Relaxed point defects in CdZnSn2As4 (I-4)

Each is one defect in a periodic cell, named by the atoms that it adds and removes. Nearby atoms may have rearranged, and its site needn't be the most stable one. Unless it was free, the lattice is the bulk crystal's, which may come from another functional.

Al in place of one Zn atom (AlAs24Cd6Sn12Zn5, charge -1), relaxed in r2SCAN:
48
Lattice="2.9956 -8.9869 -5.9695 2.9956 8.9869 -5.9695 8.9869 -2.9956 5.9695" pbc="T T T"
Zn 5.999 -2.97 -8.991
Al 5.991 2.983 -8.965
Sn 9.028 -0.043 -8.846
As 7.387 -4.415 -7.525
As 10.664 -1.69 -7.51
As 4.559 -1.577 -7.516
As 7.323 1.589 -7.525
As 4.617 4.336 -7.528
Sn 6 -6.041 -6
Cd 8.993 -3.005 -5.961
Sn 5.922 0.035 -5.958
Sn 11.98 -0.036 -5.986
Cd 2.989 2.958 -5.956
Sn 6.009 5.927 -5.977
Cd 3.031 8.926 -5.99
As 4.421 -4.593 -4.462
As 7.526 -1.397 -4.456
As 10.449 1.421 -4.452
As 7.534 -7.437 -4.436
As 10.413 -4.566 -4.372
As 13.571 -1.444 -4.422
As 4.408 1.422 -4.351
As 7.569 4.538 -4.417
As 4.491 7.388 -4.431
Zn 8.956 -6.009 -3.018
Sn 5.982 -2.985 -2.999
Sn 11.984 -2.994 -2.957
Zn 2.952 -0.038 -3.008
Zn 8.985 0.039 -3.034
Sn 5.99 3.014 -2.964
Sn 11.942 3.007 -2.878
As 10.375 -7.463 -1.595
As 7.553 -4.553 -1.591
As 4.38 -1.467 -1.575
As 10.387 -1.417 -1.585
As 1.55 1.43 -1.595
As 7.567 1.444 -1.564
As 10.3 4.638 -1.537
Cd 5.986 -6.011 -0.035
Cd 11.903 -6.003 -0.024
Sn 8.993 -3.006 -0.032
Cd 5.96 -0.002 -0.043
Sn 8.955 3.037 0.003
As 10.496 -4.437 1.541
As 7.427 -1.577 1.493
As 10.535 1.594 1.52
Zn 6.007 -3.001 2.915
Sn 8.976 -0.002 2.945

Al in place of one Zn atom (AlAs24Cd6Sn12Zn5, atomic moments summing to 0.6 μB), relaxed in r2SCAN:
48
Lattice="2.9956 -8.9869 -5.9695 2.9956 8.9869 -5.9695 8.9869 -2.9956 5.9695" pbc="T T T"
Zn 5.995 -2.988 -8.964
Sn 9.012 -0.018 -8.922
Al 5.988 2.997 -8.939
As 7.398 -4.422 -7.514
As 4.566 -1.568 -7.517
As 10.602 -1.6 -7.51
As 7.374 1.568 -7.517
As 4.58 4.404 -7.52
Sn 5.996 -6.021 -5.981
Cd 8.991 -2.998 -5.964
Sn 6.014 5.967 -5.959
Sn 5.942 0.018 -5.949
As 7.548 -7.418 -4.429
As 4.427 -4.575 -4.429
As 10.428 -4.558 -4.395
As 7.526 -1.417 -4.436
As 13.551 -1.429 -4.414
As 4.42 1.43 -4.373
As 10.425 1.427 -4.435
As 7.557 4.561 -4.393
As 4.459 7.398 -4.421
Zn 8.974 -5.988 -3
Sn 5.984 -2.981 -2.965
Zn 2.966 -0.006 -2.988
Zn 8.968 0.022 -3.012
Sn 5.989 3.008 -2.959
Sn 11.954 3.013 -2.954
Sn 11.978 -2.995 -2.949
As 10.398 -7.439 -1.579
As 7.561 -4.548 -1.567
As 4.395 -1.439 -1.556
As 10.388 -1.419 -1.573
As 1.553 1.442 -1.569
As 7.566 1.446 -1.554
As 10.365 4.589 -1.54
Sn 8.983 -8.98 -0.007
Cd 5.982 -5.975 -0.007
Cd 11.934 -5.992 -0.011
Sn 8.988 -2.99 -0.008
Cd 0.023 -0.028 -0.007
Cd 5.986 -0.001 -0.014
Cd 11.973 -0.031 0.011
Sn 8.977 3.015 0.008
As 10.523 -4.419 1.546
As 7.428 -1.574 1.535
As 10.544 1.582 1.54
Zn 6 -2.987 2.977
Sn 8.982 0.003 2.966

Al in place of one Zn atom (AlAs64Cd16Sn32Zn15, charge +1), relaxed in r2SCAN:
128
Lattice="0 -11.9826 -11.9391 -11.9826 0 -11.9391 11.9826 0 -11.9391" pbc="T T T"
As 1.428 -10.432 -31.396
Cd -3.013 -9.01 -29.826
As -1.556 -10.554 -28.279
As 4.442 -10.564 -28.294
As 1.555 -7.422 -28.28
Sn -5.992 -8.993 -26.863
Zn -2.995 -5.995 -26.865
Sn 0 -8.989 -26.845
As 7.57 -10.55 -25.43
As -4.417 -10.545 -25.432
As 1.575 -10.55 -25.428
As -1.574 -7.428 -25.427
As 4.419 -7.433 -25.431
As 1.573 -4.559 -25.433
Sn -8.979 -9.019 -23.901
Sn -2.996 -8.989 -23.88
Sn 2.994 -8.987 -23.881
Cd -5.986 -5.993 -23.872
Cd 0.002 -5.993 -23.869
Sn -2.992 -3 -23.882
As -7.422 -10.411 -22.329
As -1.444 -10.41 -22.325
As 4.543 -10.415 -22.327
As 10.535 -10.418 -22.338
As -4.544 -7.561 -22.326
As 1.443 -7.565 -22.325
As 7.423 -7.567 -22.329
As -1.444 -4.422 -22.324
As 4.547 -4.419 -22.323
As 1.445 -1.584 -22.329
Zn -5.978 -8.984 -20.899
Zn 0.001 -8.988 -20.898
Zn 5.978 -8.993 -20.9
Sn -8.979 -5.982 -20.862
Sn -2.994 -5.993 -20.891
Sn 2.994 -5.994 -20.899
Zn 0.003 -3.008 -20.898
Sn -3.004 -0.012 -20.862
As -4.565 -10.425 -19.466
As 1.422 -10.425 -19.465
As 7.403 -10.424 -19.461
As -7.404 -7.554 -19.462
As -1.421 -7.551 -19.466
As 4.566 -7.552 -19.467
As 10.555 -7.548 -19.458
As -4.57 -4.435 -19.467
As 1.426 -4.438 -19.464
As 7.421 -4.442 -19.457
As -1.419 -1.572 -19.46
As 4.563 -1.554 -19.458
Sn -5.985 -11.979 -17.915
Cd -8.971 -8.966 -17.888
Cd -2.994 -8.985 -17.907
Cd 2.994 -8.989 -17.908
Sn -11.956 -5.987 -17.897
Sn -5.987 -5.986 -17.908
Sn -0.002 -5.992 -17.919
Sn 5.984 -5.998 -17.915
Cd -8.979 -2.989 -17.899
Cd -3.005 -3.004 -17.899
Cd 2.992 -3.003 -17.902
Sn -0.029 -0.008 -17.896
As -1.552 -10.56 -16.363
As 4.437 -10.557 -16.357
As -4.438 -7.418 -16.358
As 1.552 -7.414 -16.363
As 7.54 -7.413 -16.355
As -7.543 -4.567 -16.356
As -1.549 -4.568 -16.359
As 4.44 -4.569 -16.354
As 10.428 -4.572 -16.359
As -4.44 -1.426 -16.356
As 1.553 -1.421 -16.359
As 7.542 -1.423 -16.354
Sn -5.99 -8.984 -14.924
Sn 0.001 -8.988 -14.943
Zn -8.98 -5.99 -14.924
Zn -2.999 -5.986 -14.938
Zn 2.993 -5.995 -14.932
Sn -11.978 -2.998 -14.925
Sn -5.991 -2.997 -14.927
Sn -0.004 -2.997 -14.924
Sn 5.991 -2.997 -14.924
Zn -3.002 -0.006 -14.924
Zn 2.995 0 -14.925
As 1.57 -10.552 -13.513
As -1.569 -7.426 -13.513
As 4.413 -7.428 -13.488
As -4.419 -4.556 -13.498
As 1.576 -4.556 -13.494
As 7.565 -4.554 -13.495
As -7.562 -1.439 -13.497
As -1.572 -1.437 -13.493
As 4.417 -1.441 -13.493
As 10.407 -1.44 -13.494
Sn -3.004 -8.959 -11.962
Cd -0.026 -5.977 -11.951
Sn -8.979 -3.003 -11.953
Sn -3.004 -2.992 -11.952
Cd -11.957 -0.018 -11.952
Cd -5.999 -5.984 -11.941
Sn 2.99 -2.993 -11.942
Cd -5.983 -0.01 -11.941
Cd -0.003 0.001 -11.929
Cd 5.986 0.001 -11.934
As 1.447 -7.56 -10.399
As -1.445 -4.41 -10.39
As 4.54 -4.428 -10.388
As -4.547 -1.575 -10.383
As 1.443 -1.571 -10.384
As 7.442 -1.565 -10.389
Al 0.001 -8.99 -8.963
Sn -3.009 -5.982 -8.987
Zn -5.991 -2.997 -8.956
Zn -0.002 -2.987 -8.958
Zn 5.992 -2.997 -8.962
Sn -8.973 -0.014 -8.987
Sn -2.994 0 -8.96
Sn 2.993 0 -8.953
As 1.418 -4.425 -7.52
As -1.425 -1.557 -7.526
As 4.57 -1.56 -7.529
Cd -2.993 -2.99 -5.964
Sn 0.001 -0.001 -5.98
Sn 5.984 -0.007 -5.969
As 1.548 -1.426 -4.421
Zn -2.991 0.001 -2.993
Zn 3 -0.009 -2.998

Al in place of one Zn atom (AlAs24Cd6Sn12Zn5, charge +1), relaxed in HSE06:
48
Lattice="2.9956 -8.9869 -5.9695 2.9956 8.9869 -5.9695 8.9869 -2.9956 5.9695" pbc="T T T"
Zn 5.991 -3.011 -8.953
Al 5.988 2.99 -8.955
As 7.414 -4.452 -7.507
As 4.564 -1.555 -7.521
As 10.55 -1.535 -7.518
As 7.417 1.537 -7.521
As 4.563 4.444 -7.526
Sn 5.991 -6.019 -5.976
Cd 8.988 -2.998 -5.971
Sn 5.956 -0.003 -5.956
As 7.542 -7.417 -4.426
As 4.444 -4.566 -4.42
As 10.457 -4.553 -4.43
As 7.519 -1.437 -4.435
As 13.527 -1.436 -4.426
As 4.445 1.433 -4.407
As 10.429 1.422 -4.429
As 7.534 4.553 -4.402
As 4.452 7.404 -4.423
Sn 6.003 -8.993 -3.013
Zn 8.994 -5.978 -2.993
Sn 5.99 -2.985 -2.958
Sn 11.974 -3.006 -2.954
Zn 2.987 -0.003 -2.985
Zn 8.966 -0.004 -2.989
Sn 5.984 2.994 -2.967
As 10.422 -7.445 -1.571
As 7.56 -4.536 -1.557
As 10.407 -1.452 -1.557
As 1.558 1.454 -1.565
As 7.557 1.456 -1.552
As 4.419 -1.449 -1.547
As 10.427 4.531 -1.547
Sn 8.985 -8.96 -0.012
Cd 5.994 -5.966 0.003
Cd 11.955 -5.991 -0.009
Sn 3.024 -3 0.013
Sn 8.982 -2.991 0.003
Cd 0.029 -0.012 -0.011
Cd 6.001 -0.002 -0.001
Cd 11.974 -0.028 0.004
Sn 8.992 2.992 -0.001
As 10.526 -4.426 1.543
As 7.446 -1.568 1.55
As 10.537 1.563 1.536
Sn 8.973 -5.987 2.959
Zn 5.999 -2.993 2.993
Sn 8.991 0.002 2.97

Al in place of one Zn atom (AlAs24Cd6Sn12Zn5, atomic moments summing to 0.6 μB), relaxed in HSE06:
48
Lattice="2.9956 -8.9869 -5.9695 2.9956 8.9869 -5.9695 8.9869 -2.9956 5.9695" pbc="T T T"
Zn 5.995 -2.99 -8.967
Sn 9.011 -0.018 -8.921
Al 5.991 2.992 -8.934
As 7.399 -4.437 -7.503
As 4.559 -1.554 -7.514
As 10.602 -1.591 -7.505
As 7.375 1.558 -7.516
As 4.582 4.411 -7.532
Sn 5.988 -6.024 -5.977
Cd 8.993 -2.998 -5.962
Sn 5.934 0.023 -5.952
Cd 2.993 2.969 -5.962
Sn 6.013 5.959 -5.962
As 7.536 -7.425 -4.433
As 4.436 -4.573 -4.423
As 10.447 -4.547 -4.397
As 7.51 -1.42 -4.446
As 13.545 -1.429 -4.41
As 4.432 1.439 -4.374
As 10.439 1.433 -4.442
As 7.544 4.555 -4.396
As 4.477 7.4 -4.427
Zn 8.975 -5.986 -3
Sn 5.98 -2.977 -2.97
Zn 2.966 -0.011 -2.988
Zn 8.972 0.018 -3.012
Sn 5.984 3.012 -2.958
Sn 11.952 3.014 -2.955
Sn 11.98 -2.989 -2.946
As 10.404 -7.454 -1.573
As 7.549 -4.53 -1.567
As 10.397 -1.437 -1.562
As 1.545 1.456 -1.57
As 7.558 1.46 -1.556
As 4.402 -1.459 -1.549
As 10.373 4.576 -1.529
Sn 8.987 -8.983 -0.004
Cd 5.98 -5.975 -0.008
Cd 11.937 -5.993 -0.01
Sn 8.982 -2.99 -0.009
Cd 0.025 -0.025 -0.002
Cd 5.988 0 -0.016
Sn 8.971 3.015 0.006
As 10.507 -4.425 1.537
As 7.443 -1.565 1.534
As 10.529 1.576 1.53
Zn 6.005 -2.99 2.981
Sn 8.982 0.008 2.964

Al in place of one Zn atom (AlAs24Cd6Sn12Zn5, charge -1), relaxed in HSE06:
48
Lattice="2.9956 -8.9869 -5.9695 2.9956 8.9869 -5.9695 8.9869 -2.9956 5.9695" pbc="T T T"
Zn 6.002 -2.973 -9
Al 5.997 2.981 -8.957
Sn 9.03 -0.049 -8.834
As 7.39 -4.43 -7.518
As 10.672 -1.691 -7.503
As 4.554 -1.563 -7.518
As 7.324 1.583 -7.523
As 4.619 4.34 -7.538
Sn 5.995 -6.042 -5.997
Cd 8.998 -3.009 -5.961
Sn 5.914 0.044 -5.962
Sn 11.981 -0.041 -5.984
Cd 2.996 2.958 -5.961
Sn 6.006 5.919 -5.984
Cd 3.029 8.931 -5.98
As 4.433 -4.587 -4.453
As 7.503 -1.408 -4.468
As 10.466 1.43 -4.462
As 7.515 -7.447 -4.44
As 10.43 -4.559 -4.368
As 13.564 -1.441 -4.416
As 4.419 1.43 -4.35
As 7.552 4.535 -4.418
As 4.513 7.391 -4.44
Zn 8.953 -6.014 -3.016
Sn 5.977 -2.983 -2.995
Sn 11.986 -2.986 -2.952
Zn 2.946 -0.039 -3.01
Zn 8.985 0.036 -3.046
Sn 5.989 3.016 -2.961
Sn 11.938 3.008 -2.872
As 10.384 -7.48 -1.586
As 7.542 -4.539 -1.587
As 4.384 -1.48 -1.569
As 10.391 -1.428 -1.581
As 1.539 1.445 -1.59
As 7.561 1.455 -1.566
As 10.304 4.633 -1.525
Cd 5.981 -6.01 -0.032
Cd 11.909 -6.002 -0.023
Sn 8.993 -3.005 -0.036
Cd 5.963 0 -0.042
Sn 8.948 3.038 -0.001
As 10.478 -4.447 1.533
As 7.449 -1.565 1.489
As 10.52 1.586 1.508
Zn 6.015 -3.003 2.911
Sn 8.978 0.003 2.944

Ga in place of one Zn atom (As24Cd6GaSn12Zn5, charge -1), relaxed in r2SCAN:
48
Lattice="2.9956 -8.9869 -5.9695 2.9956 8.9869 -5.9695 8.9869 -2.9956 5.9695" pbc="T T T"
Zn 5.992 -2.972 -8.982
Sn 9.053 -0.049 -8.864
As 7.362 1.54 -7.55
As 7.38 -4.428 -7.53
As 10.649 -1.681 -7.501
As 4.553 -1.581 -7.514
As 4.571 4.389 -7.542
Sn 5.993 -6.048 -6.002
Cd 8.976 -3.014 -5.963
Sn 5.947 0.011 -5.959
Sn 11.974 -0.021 -5.979
Cd 8.969 2.957 -6.001
Sn 5.99 5.951 -5.974
As 4.432 -4.578 -4.472
As 7.537 -7.443 -4.441
As 10.431 -4.554 -4.381
As 7.523 -1.418 -4.437
As 13.571 -1.427 -4.419
As 4.425 1.427 -4.376
As 10.45 1.433 -4.424
As 7.555 4.542 -4.431
As 4.483 7.409 -4.409
Ga 3.009 -5.977 -2.97
Zn 8.968 -6.002 -3.029
Sn 5.988 -3.001 -2.97
Zn 2.969 -0.027 -3.022
Zn 8.983 0.03 -3.025
Sn 5.993 3.013 -2.967
Sn 11.994 -2.986 -2.95
Sn 11.926 3.04 -2.887
As 10.365 -7.465 -1.602
As 7.561 -4.587 -1.579
As 4.369 -1.465 -1.58
As 10.382 -1.433 -1.579
As 1.558 1.415 -1.6
As 7.561 1.441 -1.564
As 10.295 4.649 -1.531
Cd 11.897 -6.015 -0.033
Sn 8.986 -3.022 -0.029
Cd 0.032 -0.044 -0.013
Cd 5.958 -0.016 -0.048
Cd 11.973 -0.038 0
Sn 8.96 3.027 -0.001
As 10.503 -4.445 1.545
As 7.437 -1.574 1.496
As 10.541 1.587 1.516
Zn 6 -2.986 2.91
Sn 8.986 -0.002 2.956

Ga in place of one Zn atom (As24Cd6GaSn12Zn5, atomic moments summing to 0.6 μB), relaxed in r2SCAN:
48
Lattice="2.9956 -8.9869 -5.9695 2.9956 8.9869 -5.9695 8.9869 -2.9956 5.9695" pbc="T T T"
Zn 6.003 -2.999 -8.955
Sn 9.027 -0.032 -8.927
Ga 6.002 2.997 -8.939
As 7.405 -4.437 -7.513
As 4.573 -1.574 -7.517
As 10.605 -1.607 -7.511
As 7.405 1.541 -7.524
As 4.569 4.41 -7.52
Sn 5.998 -6.029 -5.979
Cd 8.993 -3.006 -5.964
Sn 6.014 5.967 -5.957
Sn 5.964 0 -5.95
As 7.551 -7.43 -4.428
As 4.436 -4.567 -4.441
As 10.44 -4.563 -4.399
As 7.538 -1.431 -4.426
As 13.56 -1.439 -4.423
As 4.435 1.422 -4.384
As 10.438 1.422 -4.424
As 7.562 4.554 -4.401
As 4.463 7.397 -4.411
Zn 8.983 -5.995 -3.002
Sn 5.997 -2.994 -2.957
Zn 2.983 -0.014 -2.995
Zn 8.976 0.015 -3.004
Sn 5.997 3 -2.963
Sn 11.959 3.012 -2.954
Sn 11.987 -2.999 -2.948
As 10.401 -7.447 -1.581
As 7.572 -4.567 -1.561
As 4.399 -1.449 -1.558
As 10.393 -1.434 -1.57
As 1.568 1.431 -1.576
As 7.569 1.439 -1.553
As 10.377 4.58 -1.535
Sn 8.99 -8.985 -0.007
Cd 5.991 -5.991 -0.004
Cd 11.936 -5.996 -0.019
Sn 8.991 -3.002 -0.005
Cd 0.038 -0.031 -0.009
Cd 5.989 -0.011 -0.014
Cd 11.975 -0.042 0.01
Sn 8.986 3.003 0.009
As 7.438 -1.578 1.537
As 10.555 1.573 1.542
As 10.53 -4.431 1.551
Zn 6.015 -2.995 2.975
Sn 8.993 -0.003 2.97

Ga in place of one Zn atom (As24Cd6GaSn12Zn5, charge +1), relaxed in HSE06:
48
Lattice="2.9956 -8.9869 -5.9695 2.9956 8.9869 -5.9695 8.9869 -2.9956 5.9695" pbc="T T T"
Zn 5.992 -3.01 -8.953
Ga 5.986 2.991 -8.957
As 7.413 -4.452 -7.506
As 4.565 -1.55 -7.523
As 10.55 -1.535 -7.516
As 7.426 1.543 -7.516
As 4.555 4.441 -7.517
Sn 5.989 -6.018 -5.975
Cd 8.988 -2.999 -5.971
Sn 5.959 0 -5.958
As 7.541 -7.418 -4.426
As 4.441 -4.557 -4.429
As 10.457 -4.553 -4.429
As 7.52 -1.436 -4.437
As 13.528 -1.444 -4.436
As 4.446 1.43 -4.405
As 10.43 1.421 -4.427
As 7.534 4.553 -4.399
As 4.454 7.402 -4.423
Sn 6.003 -8.993 -3.012
Zn 8.993 -5.979 -2.994
Sn 5.992 -2.986 -2.96
Sn 11.973 -3.003 -2.955
Zn 2.988 -0.006 -2.984
Zn 8.965 -0.004 -2.989
Sn 5.983 2.994 -2.966
As 10.421 -7.446 -1.572
As 7.561 -4.537 -1.559
As 10.405 -1.452 -1.557
As 1.56 1.454 -1.567
As 7.556 1.456 -1.552
As 4.42 -1.452 -1.548
As 10.426 4.529 -1.547
Sn 8.985 -8.959 -0.012
Cd 6 -5.961 0.009
Cd 11.951 -5.984 -0.016
Sn 3.026 -3.002 0.014
Sn 8.98 -2.992 0.003
Cd 0.036 -0.018 -0.016
Cd 5.999 -0.002 -0.002
Cd 11.969 -0.035 0.011
Sn 8.992 2.992 0
As 10.525 -4.426 1.543
As 7.445 -1.567 1.55
As 10.536 1.564 1.538
Sn 8.973 -5.987 2.96
Zn 6 -2.991 2.994
Sn 8.991 0.002 2.971

Ga in place of one Zn atom (As24Cd6GaSn12Zn5, atomic moments summing to 0.6 μB), relaxed in HSE06:
48
Lattice="2.9956 -8.9869 -5.9695 2.9956 8.9869 -5.9695 8.9869 -2.9956 5.9695" pbc="T T T"
Zn 6.002 -2.998 -8.96
Sn 9.029 -0.033 -8.922
Ga 6.001 2.994 -8.93
As 7.408 -4.448 -7.505
As 4.566 -1.559 -7.514
As 10.607 -1.601 -7.504
As 7.403 1.532 -7.523
As 4.568 4.422 -7.528
Sn 5.994 -6.031 -5.98
Cd 8.997 -3.007 -5.962
Sn 5.956 0.006 -5.953
Cd 2.996 2.959 -5.961
Sn 6.013 5.961 -5.961
As 7.538 -7.436 -4.432
As 4.445 -4.572 -4.436
As 10.46 -4.552 -4.398
As 7.52 -1.435 -4.436
As 13.553 -1.438 -4.42
As 4.449 1.43 -4.384
As 10.452 1.427 -4.431
As 7.547 4.546 -4.404
As 4.482 7.4 -4.417
Zn 8.985 -5.994 -3.002
Sn 5.992 -2.993 -2.963
Zn 2.984 -0.019 -2.994
Zn 8.98 0.008 -3.006
Sn 5.994 3.004 -2.96
Sn 11.954 3.016 -2.954
Sn 11.992 -2.993 -2.947
As 10.409 -7.462 -1.576
As 7.56 -4.549 -1.562
As 4.409 -1.468 -1.551
As 10.404 -1.451 -1.559
As 1.559 1.443 -1.575
As 7.564 1.451 -1.555
As 10.379 4.569 -1.525
Sn 8.992 -8.987 -0.005
Cd 5.989 -5.992 -0.006
Cd 11.94 -5.998 -0.016
Sn 8.986 -3.002 -0.007
Cd 0.038 -0.03 -0.005
Cd 5.992 -0.01 -0.016
Sn 8.979 3.004 0.007
As 10.514 -4.435 1.541
As 7.451 -1.571 1.534
As 10.538 1.568 1.532
Zn 6.016 -2.999 2.976
Sn 8.993 -0.001 2.967

Ga in place of one Zn atom (As24Cd6GaSn12Zn5, charge -1), relaxed in HSE06:
48
Lattice="2.9956 -8.9869 -5.9695 2.9956 8.9869 -5.9695 8.9869 -2.9956 5.9695" pbc="T T T"
Zn 5.997 -2.974 -8.986
Sn 9.054 -0.057 -8.853
Ga 6.005 3.007 -8.927
As 4.571 4.398 -7.551
As 7.388 -4.444 -7.522
As 10.66 -1.684 -7.498
As 4.549 -1.563 -7.515
As 7.363 1.531 -7.547
Sn 5.989 -6.047 -5.999
Cd 8.984 -3.014 -5.962
Sn 5.941 0.018 -5.96
Sn 11.975 -0.029 -5.98
Cd 8.968 2.956 -6.001
Sn 5.984 5.943 -5.98
Cd 3.026 8.949 -5.975
As 4.437 -4.58 -4.464
As 7.52 -7.451 -4.445
As 10.443 -4.551 -4.376
As 7.507 -1.424 -4.446
As 13.563 -1.425 -4.414
As 4.433 1.431 -4.375
As 10.47 1.439 -4.437
As 7.54 4.536 -4.439
As 4.502 7.412 -4.419
Zn 8.962 -6.007 -3.021
Sn 5.983 -3 -2.979
Sn 11.993 -2.979 -2.952
Zn 2.963 -0.034 -3.019
Zn 8.986 0.03 -3.033
Sn 5.99 3.016 -2.972
Sn 11.916 3.042 -2.88
As 10.377 -7.481 -1.591
As 7.548 -4.565 -1.576
As 4.38 -1.483 -1.572
As 10.389 -1.444 -1.573
As 1.547 1.434 -1.597
As 7.556 1.457 -1.568
As 10.296 4.646 -1.515
Cd 11.904 -6.011 -0.029
Sn 8.987 -3.02 -0.031
Cd 5.963 -0.011 -0.047
Cd 11.982 -0.033 -0.003
Sn 8.954 3.03 -0.002
As 10.483 -4.454 1.54
As 7.453 -1.566 1.491
As 10.528 1.583 1.508
Zn 6.006 -2.995 2.905
Sn 8.985 0.003 2.949

Se in place of one As atom (As23Cd6SeSn12Zn6, charge -1), relaxed in r2SCAN:
48
Lattice="2.9956 -8.9869 -5.9695 2.9956 8.9869 -5.9695 8.9869 -2.9956 5.9695" pbc="T T T"
Zn 6.058 -2.97 -9.028
Sn 8.89 0.144 -8.681
As 10.641 -1.59 -7.594
As 4.596 -1.548 -7.559
As 7.416 -4.429 -7.525
As 4.537 4.433 -7.526
Se 6.806 2.083 -7.041
Sn 6.054 -6.024 -5.954
Cd 3.012 -2.999 -5.994
Cd 9.05 -2.973 -6.032
Cd 2.995 2.974 -5.952
Sn 5.824 0.022 -5.853
Sn 5.996 5.952 -5.95
Cd 3.046 8.862 -5.917
As 7.553 -1.399 -4.475
As 10.469 1.385 -4.467
As 7.546 -7.479 -4.416
As 4.47 -4.575 -4.444
As 10.428 -4.56 -4.423
As 13.567 -1.476 -4.441
As 7.574 4.595 -4.357
As 4.573 7.422 -4.369
As 4.317 1.419 -4.268
Zn 8.98 -6.034 -3.055
Zn 2.873 -5.893 -3.115
Sn 5.995 -2.981 -3.003
Sn 11.985 -2.989 -2.988
Zn 8.999 0.02 -3.022
Sn 5.997 3.004 -2.969
Sn 11.962 2.997 -2.971
Zn 2.902 -0.03 -2.885
As 10.412 -7.434 -1.568
As 7.571 -4.562 -1.604
As 10.405 -1.44 -1.573
As 7.577 1.431 -1.571
As 10.412 4.556 -1.565
As 4.412 -1.471 -1.546
As 1.52 1.454 -1.491
Sn 9.02 -9.057 -0.038
Sn 8.997 -3.012 -0.015
Cd 5.991 -0.001 -0.015
Sn 8.985 3.004 -0.011
Cd 6.049 -5.935 0.064
As 10.54 -4.438 1.546
As 7.46 -1.574 1.529
As 10.546 1.586 1.546
Zn 6.051 -2.987 2.99
Sn 8.997 0.004 2.985

Se in place of one As atom (As23Cd6SeSn12Zn6, atomic moments summing to 0.6 μB), loosely relaxed in HSE06:
48
Lattice="2.9956 -8.9869 -5.9695 2.9956 8.9869 -5.9695 8.9869 -2.9956 5.9695" pbc="T T T"
Zn 6.017 -2.959 -8.966
As 7.409 -4.417 -7.508
As 10.62 -1.604 -7.509
As 4.557 -1.526 -7.517
As 4.533 4.439 -7.504
Se 7.253 1.565 -7.418
Sn 6.004 -5.992 -5.976
Cd 8.984 -2.971 -5.959
Sn 12.006 -0.028 -5.971
Sn 5.971 5.98 -5.965
Cd 3.003 8.964 -5.951
Sn 5.844 0.004 -5.845
As 7.593 -7.392 -4.481
As 4.464 -4.567 -4.42
As 10.441 -4.528 -4.398
As 7.518 -1.394 -4.415
As 13.546 -1.434 -4.402
As 10.454 1.414 -4.442
As 7.51 4.57 -4.401
As 4.497 7.438 -4.409
As 4.368 1.48 -4.326
Sn 6.084 -8.968 -2.963
Zn 8.996 -5.984 -2.997
Zn 2.93 -5.908 -3.006
Sn 5.98 -2.984 -2.979
Sn 11.979 -2.964 -2.964
Zn 8.995 0.032 -2.981
Sn 11.966 2.991 -2.966
Zn 2.937 -0.01 -2.943
Sn 5.982 3.021 -2.942
As 10.408 -7.446 -1.551
As 7.542 -4.544 -1.567
As 7.567 1.474 -1.552
As 4.405 -1.466 -1.548
As 10.392 -1.451 -1.537
As 1.533 1.473 -1.534
As 10.413 4.54 -1.543
Cd 11.977 -6.001 0.002
Cd 5.996 -5.949 0.046
Sn 8.973 -3.01 0.008
Cd 6.005 -0.015 -0.033
Cd 11.939 0.015 0.02
Sn 8.971 3.025 0.017
As 7.444 -1.568 1.543
As 10.516 -4.44 1.551
As 10.512 1.6 1.567
Zn 6.02 -3.02 2.979
Sn 8.975 0.011 2.984

Se in place of one As atom (As23Cd6SeSn12Zn6, charge -1), loosely relaxed in HSE06:
48
Lattice="2.9956 -8.9869 -5.9695 2.9956 8.9869 -5.9695 8.9869 -2.9956 5.9695" pbc="T T T"
Zn 6.066 -2.968 -9.032
Sn 8.862 0.165 -8.667
As 10.626 -1.573 -7.607
As 4.591 -1.532 -7.557
As 7.418 -4.437 -7.514
As 4.53 4.436 -7.542
Se 6.808 2.082 -7.002
Sn 6.058 -6.032 -5.952
Cd 3.017 -3.001 -5.995
Cd 9.053 -2.968 -6.034
Sn 12.008 -0.075 -6.015
Cd 2.999 2.978 -5.954
Sn 5.983 5.939 -5.961
Sn 5.824 0.024 -5.854
Cd 3.053 8.863 -5.909
As 7.538 -1.407 -4.482
As 10.487 1.394 -4.469
As 7.534 -7.502 -4.422
As 4.492 -4.57 -4.448
As 10.443 -4.553 -4.424
As 13.556 -1.475 -4.447
As 7.554 4.59 -4.362
As 4.604 7.427 -4.373
As 4.33 1.426 -4.274
Zn 8.976 -6.041 -3.062
Zn 2.891 -5.905 -3.104
Sn 5.991 -2.974 -3.004
Sn 11.988 -2.986 -2.991
Zn 9.002 0.015 -3.026
Sn 5.989 3.008 -2.967
Sn 11.963 2.998 -2.972
Zn 2.9 -0.027 -2.884
As 10.415 -7.45 -1.562
As 7.566 -4.546 -1.604
As 10.414 -1.456 -1.566
As 7.576 1.447 -1.578
As 10.423 4.539 -1.554
As 4.412 -1.488 -1.539
As 1.513 1.468 -1.484
Sn 8.995 -3.009 -0.016
Cd 5.995 -0.001 -0.022
Sn 8.983 3.001 -0.01
Cd 6.052 -5.93 0.068
As 10.526 -4.445 1.539
As 7.471 -1.567 1.525
As 10.531 1.579 1.546
Zn 6.053 -2.992 2.995
Sn 8.996 0.004 2.986
